Relaxed surfaces of Zr5AlSn2 (I4/mcm)

Miller indices refer to the conventional cell with roughly a = 11.1 Å, c = 5.5 Å. A slab's termination, or an adsorbate's site, needn't be the most stable one. Unless it was free, the lattice is the bulk crystal's, which may come from another functional.

A (110) slab (4 Al, 8 Sn and 20 Zr atoms, net moment 5.3 μB), relaxed in r2SCAN with the first 11 atoms held:
32
Lattice="5.5376 0 0 2.7688 7.9429 0 0 0 29.2309" pbc="T T F"
Zr 2.769 2.317 12.564
Zr 2.769 5.626 12.564
Sn 5.538 3.971 12.843
Zr 5.538 1.093 13.788
Zr 5.538 6.85 13.788
Sn 2.769 1.372 15.443
Zr 1.384 3.971 15.443
Zr 4.153 3.971 15.443
Sn 2.769 6.571 15.443
Zr 5.538 1.093 17.098
Zr 5.538 6.85 17.098
Sn 5.538 1.372 7.532
Sn 5.538 6.571 7.532
Zr 4.211 3.971 7.66
Zr 6.864 3.971 7.66
Zr 2.769 1.123 9.04
Zr 2.769 6.82 9.04
Sn 2.769 3.971 10.143
Zr 5.538 2.331 10.376
Zr 5.538 5.611 10.376
Al 1.384 0 11.425
Al 4.153 0 11.425
Sn 5.538 3.971 18.067
Zr 2.769 2.339 18.387
Zr 2.769 5.604 18.387
Al 1.384 0 19.343
Al 4.153 0 19.343
Zr 5.538 2.249 20.506
Zr 5.538 5.694 20.506
Sn 2.769 3.971 21.123
Zr 2.769 0.915 21.597
Zr 2.769 7.027 21.597

A (100) slab (4 Al, 8 Sn and 20 Zr atoms, net moment 8.9 μB), relaxed in r2SCAN:
32
Lattice="5.5376 0 0 0 11.2329 0 0 0 25.4379" pbc="T T F"
Zr 0 0.737 7.782
Zr 2.769 10.496 7.782
Sn 0 3.579 8.066
Sn 2.769 7.654 8.066
Zr 2.769 2.297 8.916
Zr 0 8.936 8.916
Zr 1.384 5.616 9.72
Zr 4.153 5.616 9.72
Al 1.384 0 10.1
Al 4.153 0 10.1
Zr 0 2.395 10.876
Zr 2.769 8.838 10.876
Sn 2.769 3.775 11.599
Sn 0 7.458 11.599
Zr 2.769 0.872 12.467
Zr 0 10.361 12.467
Zr 0 4.745 12.971
Zr 2.769 6.488 12.971
Sn 0 1.841 13.839
Sn 2.769 9.392 13.839
Zr 2.769 3.221 14.562
Zr 0 8.012 14.562
Al 1.384 5.616 15.338
Al 4.153 5.616 15.338
Zr 1.384 0 15.718
Zr 4.153 0 15.718
Zr 0 3.32 16.522
Zr 2.769 7.913 16.522
Sn 2.769 2.038 17.371
Sn 0 9.195 17.371
Zr 2.769 4.88 17.656
Zr 0 6.353 17.656

A (101) slab (6 Al, 12 Sn and 30 Zr atoms, net moment 3.4 μB), relaxed in r2SCAN:
48
Lattice="8.4116 0 0 0.9114 8.3621 0 0 0 29.1353" pbc="T T F"
Zr 3.973 0.262 7.812
Sn 8.907 5.522 8.008
Zr 6.032 5.569 8.292
Al 1.361 1.182 8.381
Zr 2.824 3.693 8.367
Zr 8.018 8.334 8.623
Sn 5.574 2.531 8.698
Zr 2.883 6.824 9.255
Zr 8.267 3.125 9.849
Sn 5.577 7.428 10.5
Zr 3.106 1.621 10.669
Al 0.458 0.401 10.846
Zr 5.084 4.565 10.776
Zr 8.277 6.277 11.026
Sn 2.155 4.431 11.324
Zr 6.243 1.277 11.674
Zr 3.086 7.082 12.491
Sn 7.115 3.916 12.855
Zr 1.04 2.08 13.152
Zr 4.202 3.772 13.319
Al 8.865 7.95 13.334
Zr 6.223 6.742 13.515
Sn 3.76 0.901 13.753
Zr 1.017 5.215 14.213
Zr 6.483 1.512 14.922
Sn 3.74 5.826 15.382
Zr 2.189 8.348 15.62
Zr 3.298 2.956 15.816
Al 7.958 7.14 15.802
Zr 6.46 4.647 15.983
Sn 0.385 2.811 16.28
Zr 5.325 8.007 16.644
Zr 1.258 5.451 17.461
Sn 5.345 2.296 17.812
Zr 7.635 0.45 18.109
Al 7.042 6.326 18.289
Zr 2.416 2.163 18.359
Zr 4.394 5.106 18.467
Sn 2.835 7.661 18.635
Zr 7.645 3.603 19.286
Zr 5.529 8.265 19.88
Sn 1.926 4.196 20.437
Zr 8.806 6.755 20.512
Zr 1.468 1.158 20.843
Zr 4.677 3.035 20.768
Al 6.139 5.545 20.755
Sn 7.005 1.206 21.127
Zr 3.527 6.465 21.323

A (001) slab (8 Al, 16 Sn and 40 Zr atoms, net moment 11.5 μB), relaxed in r2SCAN:
64
Lattice="11.2329 0 0 0 11.2329 0 0 0 26.0752" pbc="T T F"
Zr 0 5.616 7.556
Al 0 0 7.684
Sn 3.756 1.869 8.777
Sn 9.341 3.737 8.84
Sn 1.892 7.495 8.84
Sn 7.476 9.364 8.777
Zr 8.85 0.825 8.987
Zr 0.825 2.433 8.974
Zr 10.408 8.8 8.974
Zr 2.383 10.408 8.987
Zr 6.45 3.19 9.09
Zr 3.116 4.771 9.075
Zr 8.117 6.461 9.075
Zr 4.783 8.043 9.09
Zr 5.616 0 10.005
Zr 0 5.616 10.206
Al 5.616 5.616 10.24
Al 0 0 10.32
Zr 2.422 0.859 11.609
Zr 4.769 3.19 11.584
Zr 8.031 4.755 11.643
Zr 3.202 6.478 11.643
Zr 6.464 8.043 11.584
Zr 8.81 10.374 11.609
Sn 7.431 1.796 11.665
Zr 10.349 2.403 11.669
Sn 1.821 3.765 11.727
Sn 9.412 7.468 11.727
Zr 0.884 8.829 11.669
Sn 3.802 9.437 11.665
Zr 5.616 0 13.023
Al 5.616 5.616 13.024
Al 0 0 13.051
Zr 0 5.616 13.052
Sn 3.795 1.852 14.348
Sn 7.438 9.381 14.348
Zr 8.818 0.862 14.432
Zr 6.5 3.213 14.406
Sn 9.419 3.821 14.411
Sn 1.814 7.412 14.411
Zr 4.733 8.02 14.406
Zr 2.415 10.371 14.432
Zr 0.847 2.426 14.491
Zr 3.194 4.758 14.466
Zr 8.039 6.475 14.466
Zr 10.386 8.807 14.491
Al 0 0 15.835
Al 5.616 5.616 15.756
Zr 5.616 0 15.869
Zr 0 5.616 16.071
Zr 2.501 0.845 17
Zr 10.4 2.427 16.986
Zr 0.833 8.806 16.986
Zr 8.732 10.388 17
Zr 4.792 3.183 17.101
Zr 8 4.791 17.088
Zr 3.233 6.442 17.088
Zr 6.441 8.05 17.101
Sn 7.508 1.879 17.235
Sn 3.725 9.354 17.235
Sn 1.86 3.747 17.298
Sn 9.373 7.486 17.298
Al 5.616 5.616 18.391
Zr 5.616 0 18.519

A (211) slab (6 Al, 12 Sn and 30 Zr atoms, net moment 10.7 μB), relaxed in r2SCAN:
48
Lattice="8.4116 0 0 -2.7342 11.1629 0 0 0 25.7116" pbc="T T F"
Zr 6.047 4.516 7.835
Zr 5.46 7.74 8.021
Zr -0.06 9.508 7.979
Al -0.377 6.57 8.226
Zr 5.043 0.927 8.266
Sn 2.115 1.342 8.471
Sn 2.867 9.394 8.964
Sn 3.645 5.725 9.138
Zr 5.6 10.671 9.216
Zr 1.026 4.219 9.252
Sn 7.092 2.475 9.718
Zr 4.156 2.815 10.019
Al -1.331 8.372 10.197
Zr 6.425 5.575 10.472
Zr 1.33 7.261 10.468
Zr 0.402 10.618 10.696
Zr 4.398 8.042 11.218
Zr 1.022 1.911 11.448
Zr 6.231 0.225 11.467
Zr 3.284 4.665 11.878
Al -2.245 10.237 11.981
Sn 0.386 4.996 12.255
Sn 3.745 1.885 12.803
Zr 6.448 3.241 12.755
Sn 1.933 9.278 12.909
Zr -0.771 7.922 12.957
Sn 5.292 6.167 13.457
Al 7.923 0.925 13.731
Zr 2.394 6.498 13.834
Zr -0.553 10.938 14.245
Zr 4.656 9.252 14.263
Zr 1.279 3.121 14.493
Zr 5.275 0.545 15.015
Zr 4.347 3.902 15.244
Zr -0.748 5.588 15.24
Al 7.008 2.791 15.514
Zr 1.522 8.348 15.693
Sn -1.415 8.688 15.993
Zr 0.078 0.491 16.495
Zr 4.651 6.944 16.459
Sn 2.032 5.438 16.574
Sn 2.811 1.769 16.748
Sn 3.562 9.821 17.24
Zr 0.634 10.236 17.446
Al 6.055 4.593 17.485
Zr 5.738 1.655 17.733
Zr 0.218 3.423 17.691
Zr -0.37 6.647 17.877

A (321) slab (8 Al, 16 Sn and 40 Zr atoms, net moment 16.3 μB), relaxed in r2SCAN:
64
Lattice="8.4116 0 0 3.8547 15.2964 0 0 0 24.8742" pbc="T T F"
Sn 3.64 4.84 7.515
Sn 2.162 0.249 7.846
Al 7.075 7.374 7.774
Zr 8.925 15.063 7.798
Zr 8.702 9.766 8.013
Zr 1.188 3.242 8.056
Zr 6.64 12.482 8.075
Zr 9.678 6.44 8.443
Zr 3.528 10.767 8.576
Sn 7.066 1.743 8.754
Zr 6.393 4.812 8.819
Zr 4.14 2.137 8.996
Zr 4.364 7.355 8.973
Al 6.122 9.704 9.017
Sn 9.51 12.591 8.997
Zr 3.788 14.021 9.008
Sn 10.352 8.951 10.208
Zr 3.257 4.303 10.434
Al 5.248 11.962 10.474
Zr 7.004 14.26 10.473
Zr 1.015 1.531 10.618
Zr 7.633 7.702 10.557
Sn 8.74 4.687 10.699
Zr 7.896 10.928 11
Zr 10.087 15.187 11.01
Zr 4.645 9.324 11.472
Zr 6.402 3.131 11.586
Sn 5.28 6.136 11.562
Zr 11.008 11.857 11.561
Zr 2.356 6.529 11.771
Al 4.349 14.19 11.802
Sn 3.724 1.804 11.945
Sn 8.542 13.492 12.929
Al 7.917 1.107 13.072
Zr 9.91 8.768 13.103
Zr 1.259 3.439 13.313
Sn 6.986 9.161 13.312
Zr 5.864 12.165 13.289
Zr 7.622 5.973 13.402
Zr 2.179 0.109 13.864
Zr 4.371 4.369 13.875
Sn 3.527 10.609 14.175
Zr 4.633 7.594 14.317
Zr 11.251 13.765 14.256
Zr 5.262 1.036 14.401
Al 7.018 3.335 14.4
Zr 9.009 10.994 14.441
Sn 1.914 6.345 14.666
Zr 8.478 1.275 15.867
Sn 2.756 2.705 15.877
Al 6.144 5.592 15.857
Zr 7.902 7.941 15.901
Zr 8.126 13.159 15.878
Zr 5.873 10.484 16.055
Sn 5.2 13.554 16.121
Zr 8.738 4.53 16.298
Zr 2.588 8.856 16.432
Zr 5.626 2.815 16.799
Zr 11.078 12.054 16.818
Zr 3.564 5.53 16.861
Sn 10.104 15.047 17.028
Zr 3.341 0.234 17.076
Al 5.191 7.922 17.1
Sn 8.626 10.457 17.359

A (411) slab (10 Al, 20 Sn and 50 Zr atoms, net moment 16.5 μB), relaxed in r2SCAN:
80
Lattice="11.4929 0 0 1.4872 12.4351 0 0 0 26.1541" pbc="T T F"
Al 8.45 7.135 7.645
Zr 7.89 0.564 7.67
Zr 3.607 9.048 7.712
Sn 12.07 9.911 7.656
Sn 2.97 1.776 8.141
Zr 5.812 5.954 8.117
Sn 10.432 1.827 8.158
Zr 6.233 11.68 8.177
Zr 0.846 4.101 8.284
Zr 8.627 4.397 8.314
Zr 2.699 11.871 8.447
Sn 2.668 6.451 8.516
Zr 9.107 9.919 8.491
Zr 5.882 2.486 8.724
Al 6.443 8.78 8.67
Zr 11.103 7.156 8.841
Zr 3.776 3.97 9.948
Zr 11.351 11.872 9.972
Al 4.498 10.241 10.062
Sn 6.733 0.129 10.235
Zr 1.866 9.008 10.333
Zr 0.762 2.105 10.546
Zr 8.231 7.156 10.469
Zr 4.746 7.368 10.607
Sn 6.543 4.659 10.658
Sn 10.402 4.794 10.659
Zr 8.688 2.341 10.765
Zr 3.642 0.474 10.852
Sn 10.23 9.363 11.11
Zr 1.741 5.484 11.176
Zr 7.076 10.05 11.32
Al 2.489 11.709 11.289
Zr 5.876 2.329 12.385
Zr 11.232 6.971 12.445
Al 10.486 0.745 12.478
Sn 2.772 3.095 12.584
Zr 9.357 11.908 12.877
Zr 8.25 5.041 13.033
Sn 2.552 7.671 13.031
Zr 4.263 10.083 12.955
Sn 6.426 7.709 13.123
Zr 12.221 10.338 13.121
Zr 4.715 5.297 13.199
Zr 11.114 3.472 13.277
Sn 6.206 12.285 13.57
Al 8.498 2.2 13.676
Zr 9.239 8.409 13.709
Zr 1.614 0.616 13.769
Zr 1.902 5.33 14.834
Al 6.488 3.671 14.865
Sn 10.241 6.017 15.044
Zr 7.237 9.896 14.978
Zr 3.848 2.471 15.302
Zr 10.295 0.603 15.389
Zr 4.232 8.012 15.547
Sn 10.069 10.586 15.495
Sn 2.435 10.721 15.496
Zr 6.729 0.84 15.608
Zr 12.24 8.224 15.685
Zr 7.112 6.371 15.821
Sn 0.758 2.816 15.92
Al 4.479 5.138 16.093
Zr 9.119 3.508 16.182
Zr 5.201 11.41 16.206
Zr 9.367 8.223 17.313
Zr 1.608 0.459 17.43
Al 2.535 6.6 17.484
Sn 6.31 8.929 17.638
Zr 6.279 3.509 17.707
Zr 11.363 5.461 17.663
Zr 11.844 10.983 17.84
Zr 8.132 11.279 17.87
Sn 8.551 1.118 17.996
Sn 4.521 1.169 18.013
Zr 2.745 3.7 17.977
Zr 3.165 9.426 18.037
Zr 5.37 6.332 18.442
Zr 11.093 2.381 18.484
Sn 8.401 5.469 18.498
Al 12.02 8.245 18.51

A (111) slab (10 Al, 20 Sn and 50 Zr atoms, net moment 13 μB), relaxed in r2SCAN:
80
Lattice="12.5237 0 0 -2.4486 12.2821 0 0 0 26.3565" pbc="T T F"
Sn 5.816 7.431 7.656
Sn 4.538 11.681 8.311
Zr 10.839 4.482 8.415
Zr 0.297 6.904 8.424
Zr 7.055 9.893 8.543
Al 8.051 3.628 8.634
Zr 5.316 4.683 8.552
Al 0.664 9.8 8.611
Zr -0.956 12.268 8.637
Zr 1.816 3.663 8.665
Zr 3.521 8.941 8.849
Sn 4.017 1.875 8.895
Zr 9.377 1.044 8.997
Zr 8.22 6.454 9.122
Zr 10.464 9.073 9.164
Sn 12.058 2.103 9.74
Sn 2.871 6.175 9.804
Zr 6.699 1.753 10.338
Zr 2.205 11.537 10.305
Sn 10.775 6.549 10.675
Zr 9.16 11.599 10.697
Zr 5.515 7.183 10.756
Zr 0.585 4.641 10.922
Al 6.861 4.626 10.926
Al -0.563 10.755 10.939
Zr 5.68 10.752 10.87
Zr 9.648 3.785 11.091
Zr 0.747 8.191 11.093
Sn 7.934 8.908 11.212
Zr 1.998 1.351 11.3
Zr 4.074 3.936 11.377
Sn 3.392 9.271 11.996
Sn 9.117 1.007 12.076
Zr 8.369 6.368 12.709
Zr 10.524 8.936 12.698
Sn 4.593 1.369 12.808
Zr 11.753 2.053 12.979
Zr 2.837 6.515 13.001
Zr 4.402 11.784 13.136
Zr -0.589 5.634 13.221
Al 5.608 5.613 13.196
Al -1.795 11.806 13.161
Zr 7.033 3.083 13.378
Zr 0.977 10.904 13.356
Sn 1.669 3.768 13.548
Zr 7.968 11.051 13.647
Zr 5.813 8.482 13.658
Sn 9.669 4.13 14.28
Sn 0.422 8.148 14.361
Zr 2.188 1.2 14.979
Zr 4.264 3.785 15.056
Sn 8.403 8.511 15.145
Zr 9.138 1.352 15.265
Zr 3.066 9.228 15.264
Zr 5.677 0.495 15.434
Al 11.924 0.511 15.431
Al 4.377 6.664 15.418
Zr 10.658 6.666 15.487
Zr -1.702 10.236 15.6
Zr 7.177 5.82 15.66
Sn 5.562 10.87 15.682
Zr -0.437 3.383 16.019
Zr 1.608 5.882 16.051
Sn 6.728 3.033 16.616
Sn 0.942 11.243 16.552
Zr 5.873 8.345 17.193
Zr 8.117 10.965 17.235
Zr 9.408 4.093 17.359
Sn 2.245 3.262 17.462
Zr 0.293 8.478 17.507
Zr 4.446 1.474 17.691
Al 10.734 1.509 17.723
Zr 4.77 5.151 17.719
Al 3.149 7.619 17.746
Zr 0.946 0.453 17.805
Zr 9.282 7.526 17.814
Zr 7.947 0.654 17.942
Zr 3.516 10.515 17.932
Sn -0.725 5.738 18.046
Sn 10.521 9.988 18.7

A (112) slab (8 Al, 16 Sn and 40 Zr atoms, net moment 10.4 μB), relaxed in r2SCAN:
64
Lattice="8.4116 0 0 0 15.8858 0 0 0 25.458" pbc="T T F"
Al 0.328 7.9 7.673
Sn 4.627 14.411 7.651
Sn 7.035 4.032 8.237
Zr 6.039 1.059 8.258
Zr 6.098 7.088 8.277
Zr 7.336 10.162 8.584
Zr 7.273 13.51 8.635
Zr 4.384 11.685 8.687
Zr 4.21 3.928 8.799
Sn 1.291 11.87 9.18
Zr 0.963 2.433 9.323
Zr 0.961 5.594 9.279
Zr 2.246 14.669 9.487
Zr 2.134 9.042 9.63
Al 8.013 15.879 10.03
Sn 3.695 6.572 10.146
Sn 3.677 1.335 10.152
Al 7.938 7.937 10.205
Zr 5.27 9.033 10.746
Zr 5.346 14.762 10.664
Zr 6.434 2.313 10.949
Zr 6.413 5.622 10.986
Sn 6.174 11.879 11.04
Zr 3.265 3.958 11.417
Zr 3.274 11.895 11.35
Zr 0.135 13.579 11.711
Zr 0.134 10.237 11.78
Sn 0.318 3.995 11.957
Zr 1.271 1.125 12.142
Zr 1.272 6.856 12.203
Sn 2.851 14.501 12.643
Al 7.066 0.033 12.679
Al 7.023 7.91 12.779
Sn 2.826 9.328 12.815
Zr 4.406 1.087 13.255
Zr 4.406 6.818 13.316
Sn 5.36 3.948 13.501
Zr 5.542 10.25 13.747
Zr 5.543 13.592 13.679
Zr 2.413 3.985 14.041
Zr 2.403 11.934 14.108
Sn 7.915 11.95 14.418
Zr 7.676 2.321 14.472
Zr 7.655 5.63 14.509
Zr 0.408 14.796 14.712
Zr 0.332 9.067 14.794
Al 6.151 0.006 15.253
Sn 1.982 1.371 15.312
Sn 2.001 6.608 15.306
Al 6.076 7.95 15.428
Zr 3.544 14.786 15.828
Zr 3.432 9.16 15.971
Zr 4.714 5.509 16.135
Zr 4.717 2.349 16.179
Sn 4.387 11.958 16.278
Zr 1.468 4.015 16.659
Zr 6.816 10.318 16.823
Zr 1.294 12.144 16.771
Zr 6.753 13.667 16.874
Zr 7.991 0.855 17.181
Sn 7.054 3.91 17.221
Zr 8.05 6.884 17.2
Al 5.349 0.043 17.785
Sn 1.05 9.418 17.807

A (301) slab (8 Al, 16 Sn and 40 Zr atoms, net moment 9.9 μB), relaxed in r2SCAN with the first 24 atoms held:
64
Lattice="11.2329 0 0 5.6165 10.027 0 0 0 27.1364" pbc="T T F"
Sn 15.011 9.85 11.408
Sn 13.071 6.469 11.464
Zr 12.098 9.529 11.882
Zr 8.027 2.661 12.153
Al 5.616 4.293 12.211
Zr 11.233 4.293 12.211
Zr 8.027 5.924 12.27
Zr 6.482 9.084 12.541
Sn 1.838 2.116 12.959
Sn 9.395 8.763 13.015
Zr 4.751 1.796 13.433
Zr 3.206 4.955 13.704
Al 5.616 6.587 13.762
Zr 11.233 6.587 13.762
Zr 14.439 8.218 13.821
Zr 10.368 1.35 14.091
Sn 9.395 4.41 14.51
Sn 7.455 1.03 14.566
Zr 6.482 4.089 14.984
Zr 8.027 7.249 15.255
Al 5.616 8.88 15.313
Zr 11.233 8.88 15.313
Zr 2.411 0.485 15.372
Zr 12.098 3.644 15.642
Zr 5.874 7.264 7.633
Al 11.187 7.425 7.631
Zr 8.762 6.078 7.778
Zr 8.701 9.102 7.769
Zr 4.69 2.365 8.099
Sn 1.847 1.935 8.28
Sn 3.792 5.38 8.267
Zr 12.091 4.906 8.838
Zr 5.563 9.717 9.035
Al 11.284 9.775 9.04
Zr 13.682 8.087 9.056
Zr 8.05 1.426 9.239
Zr 6.452 4.543 9.485
Sn 9.367 4.194 9.939
Sn 7.425 7.663 9.999
Zr 10.376 7.265 10.356
Zr 3.237 0.393 10.563
Zr 11.255 1.96 10.614
Al 5.636 2.005 10.702
Zr 3.197 3.643 10.68
Zr 4.748 6.824 10.957
Sn 13.093 6.693 16.003
Sn 3.805 3.336 16.103
Zr 4.776 6.36 16.504
Al 11.238 1.163 16.833
Zr 14.449 9.53 16.803
Zr 5.591 1.171 16.872
Zr 8.816 2.857 17.063
Zr 10.439 5.969 17.196
Sn 7.457 5.554 17.602
Sn 9.382 8.92 17.651
Zr 6.466 8.673 18.003
Zr 2.484 1.756 18.266
Zr 13.621 5.019 18.335
Zr 5.524 3.637 18.442
Al 11.285 3.333 18.469
Zr 12.271 8.332 18.532
Sn 7.345 1.236 19.168
Sn 15.147 7.61 19.194
Zr 10.135 0.641 19.358

A (210) slab (10 Al, 20 Sn and 50 Zr atoms, net moment 17.1 μB), relaxed in r2SCAN:
80
Lattice="5.5376 0 0 0 25.1176 0 0 0 26.6913" pbc="T T F"
Sn 0 20.178 7.521
Zr 2.769 10.692 7.796
Zr 2.769 14.449 7.921
Sn 0 9.174 8.041
Sn 0 0.717 8.127
Zr 2.769 2.41 8.175
Al 1.407 5.034 8.31
Al 4.131 5.034 8.31
Zr 1.376 17.711 8.416
Zr 4.162 17.711 8.416
Zr 0 22.875 8.488
Zr 2.769 7.706 8.596
Zr 0 12.194 8.58
Zr 2.769 20.911 8.924
Sn 0 15.17 9.055
Zr 2.769 24.43 9.146
Zr 0 3.151 9.983
Zr 0 6.8 10.073
Sn 2.769 12.536 10.113
Zr 0 20.074 10.588
Zr 1.371 10.001 10.691
Zr 4.167 10.001 10.691
Zr 2.769 4.643 10.832
Zr 2.769 15.447 10.776
Sn 2.769 18.516 10.821
Sn 2.769 1.63 10.932
Al 1.4 22.594 10.937
Al 4.137 22.594 10.937
Zr 0 0.036 11.172
Zr 0 13.322 11.491
Sn 2.769 7.546 11.565
Zr 0 16.972 11.617
Sn 0 4.963 12.465
Zr 2.769 20.779 12.732
Zr 2.769 24.391 12.77
Zr 2.769 12.531 13.071
Zr 0 7.841 13.211
Sn 0 10.845 13.206
Zr 1.381 2.512 13.346
Zr 4.156 2.512 13.346
Al 1.385 15.071 13.346
Al 4.152 15.071 13.346
Sn 0 19.296 13.486
Zr 0 22.3 13.48
Zr 2.769 17.61 13.62
Zr 2.769 5.75 13.921
Zr 2.769 9.362 13.959
Sn 0 0.061 14.226
Zr 0 13.169 15.074
Sn 2.769 22.595 15.126
Zr 0 16.819 15.2
Zr 0 4.987 15.52
Sn 2.769 3.394 15.76
Al 1.4 7.547 15.754
Al 4.137 7.547 15.754
Zr 2.769 0.381 15.859
Sn 2.769 11.625 15.871
Zr 2.769 14.694 15.915
Zr 1.371 20.14 16
Zr 4.167 20.14 16
Zr 0 10.067 16.103
Sn 2.769 17.605 16.578
Zr 0 23.341 16.619
Zr 0 1.873 16.708
Zr 2.769 5.711 17.546
Sn 0 14.971 17.636
Zr 2.769 9.23 17.767
Zr 0 17.948 18.112
Zr 2.769 22.435 18.095
Zr 0 7.266 18.203
Zr 1.376 12.43 18.275
Zr 4.162 12.43 18.275
Al 1.407 25.107 18.381
Al 4.131 25.107 18.381
Zr 2.769 2.614 18.517
Sn 0 4.306 18.565
Sn 0 20.967 18.65
Zr 2.769 15.692 18.771
Zr 2.769 19.45 18.895
Sn 0 9.963 19.17

A (310) slab (6 Al, 12 Sn and 30 Zr atoms, net moment 13.8 μB), relaxed in r2SCAN with the first 16 atoms held:
48
Lattice="5.5376 0 0 2.7688 17.7608 0 0 0 25.1659" pbc="T T F"
Al 1.384 0 11.111
Al 4.153 0 11.111
Zr 2.769 2.561 11.052
Zr 5.538 15.2 11.17
Sn 2.769 7.654 11.724
Sn 2.769 13.595 11.66
Zr 2.769 10.598 12.102
Zr 5.538 12.24 12.65
Zr 5.538 2.013 12.694
Zr 1.384 5.328 12.887
Zr 4.153 5.328 12.887
Zr 5.538 8.643 13.08
Zr 2.769 16.177 13.124
Zr 2.769 0.059 13.672
Sn 2.769 3.003 14.05
Sn 5.538 14.822 14.114
Al 1.365 7.181 7.596
Al 4.172 7.181 7.596
Zr 5.538 9.773 7.681
Zr 5.538 4.564 7.782
Sn 2.769 2.841 7.94
Sn 5.538 14.844 8.147
Zr 5.538 17.687 8.649
Zr 5.538 1.598 9.124
Zr 2.769 9.221 9.096
Zr 4.18 12.448 9.324
Zr 6.895 12.448 9.324
Zr 2.769 15.785 9.432
Zr 2.769 5.508 9.488
Zr 5.538 7.163 10.158
Sn 5.538 4.147 10.599
Sn 5.538 10.128 10.565
Al 4.172 10.678 14.642
Al 6.903 10.678 14.642
Zr 2.769 13.237 14.615
Zr 2.769 8.09 14.715
Sn 5.538 6.503 15.258
Sn 5.538 0.546 15.396
Zr 5.538 3.532 15.442
Zr 2.769 5.317 16.132
Zr 2.769 1.371 16.432
Zr 5.538 12.642 16.358
Zr 4.143 15.896 16.406
Zr 6.932 15.896 16.406
Zr 5.538 9.084 16.644
Zr 2.769 10.735 17.097
Sn 2.769 13.572 17.648
Sn 2.769 7.895 17.705

A (110) slab (8 Al, 16 Sn and 40 Zr atoms, net moment 13.7 μB), relaxed in r2SCAN:
64
Lattice="5.5376 0 0 0 15.8858 0 0 0 30.8858" pbc="T T F"
Sn 2.769 9.267 7.533
Sn 2.769 14.562 7.533
Zr 1.452 11.914 7.694
Zr 4.085 11.914 7.694
Zr 0 9.007 9.072
Zr 0 14.821 9.072
Zr 2.769 0.988 9.261
Zr 2.769 6.955 9.261
Sn 2.769 3.971 9.768
Sn 0 11.914 10.188
Zr 0 2.272 10.373
Zr 0 5.671 10.373
Zr 2.769 10.279 10.411
Zr 2.769 13.549 10.411
Al 1.363 7.982 11.488
Al 4.175 7.982 11.488
Al 1.363 15.847 11.488
Al 4.175 15.847 11.488
Zr 2.769 2.334 12.464
Zr 2.769 5.609 12.464
Zr 0 10.261 12.653
Zr 0 13.568 12.653
Sn 0 3.971 12.794
Sn 2.769 11.914 12.89
Zr 0 1.09 13.786
Zr 0 6.853 13.786
Zr 2.769 9.056 13.808
Zr 2.769 14.773 13.808
Sn 2.769 1.377 15.384
Zr 1.378 3.971 15.388
Zr 4.159 3.971 15.388
Sn 2.769 6.566 15.384
Sn 0 9.32 15.502
Zr 1.391 11.914 15.498
Zr 4.147 11.914 15.498
Sn 0 14.509 15.502
Zr 0 1.113 17.078
Zr 0 6.83 17.078
Zr 2.769 9.033 17.1
Zr 2.769 14.795 17.1
Sn 0 3.971 17.996
Sn 2.769 11.914 18.092
Zr 2.769 2.318 18.233
Zr 2.769 5.625 18.233
Zr 0 10.276 18.422
Zr 0 13.552 18.422
Al 1.406 0.039 19.398
Al 4.132 0.039 19.398
Al 1.406 7.904 19.398
Al 4.132 7.904 19.398
Zr 0 2.336 20.475
Zr 0 5.606 20.475
Zr 2.769 10.215 20.513
Zr 2.769 13.614 20.513
Sn 2.769 3.971 20.698
Sn 0 11.914 21.118
Zr 0 8.931 21.625
Zr 0 14.897 21.625
Zr 2.769 1.064 21.814
Zr 2.769 6.878 21.814
Zr 1.316 3.971 23.192
Zr 4.221 3.971 23.192
Sn 0 1.324 23.353
Sn 0 6.619 23.353
